Relaxed structures from a DFT study of gaseous OsMe2; name: dimethylosmium

They can include metastable forms and fragments. An ion may have rearranged or come apart. Learned potentials proposed many of the starting structures.

The neutral form of OsMe2 (2 C, 6 H and 1 Os atoms, triplet), relaxed in ωB97X-D3(BJ):
9
pbc="F F F"
Os -0.362 0.407 -0.831
C 1.586 -0.029 -0.692
H 1.781 -1.07 -0.428
H 1.995 0.171 -1.701
H 2.08 0.633 0.028
C -1.579 0.019 0.71
H -1.32 0.59 1.606
H -1.599 -1.049 0.946
H -2.583 0.328 0.363

The cation of OsMe2 (2 C, 6 H and 1 Os atoms, charge +1, quartet), relaxed in ωB97X-D3(BJ):
9
pbc="F F F"
Os -0.444 0.392 -1.017
C 1.473 -0.022 -0.657
H 1.552 -1.089 -0.417
H 2.057 0.211 -1.557
H 1.808 0.594 0.185
C -1.476 0.025 0.65
H -1.095 0.681 1.44
H -1.338 -1.029 0.915
H -2.536 0.235 0.458

The anion of OsMe2 (2 C, 6 H and 1 Os atoms, charge -1, quartet), relaxed in ωB97X-D3(BJ):
9
pbc="F F F"
Os 0.029 0.008 -0.018
C -1.068 -0.24 -1.861
H -0.98 -1.267 -2.247
H -0.704 0.436 -2.65
H -2.141 -0.033 -1.729
C 1.069 0.241 1.86
H 0.58 -0.322 2.67
H 2.109 -0.117 1.801
H 1.105 1.295 2.173
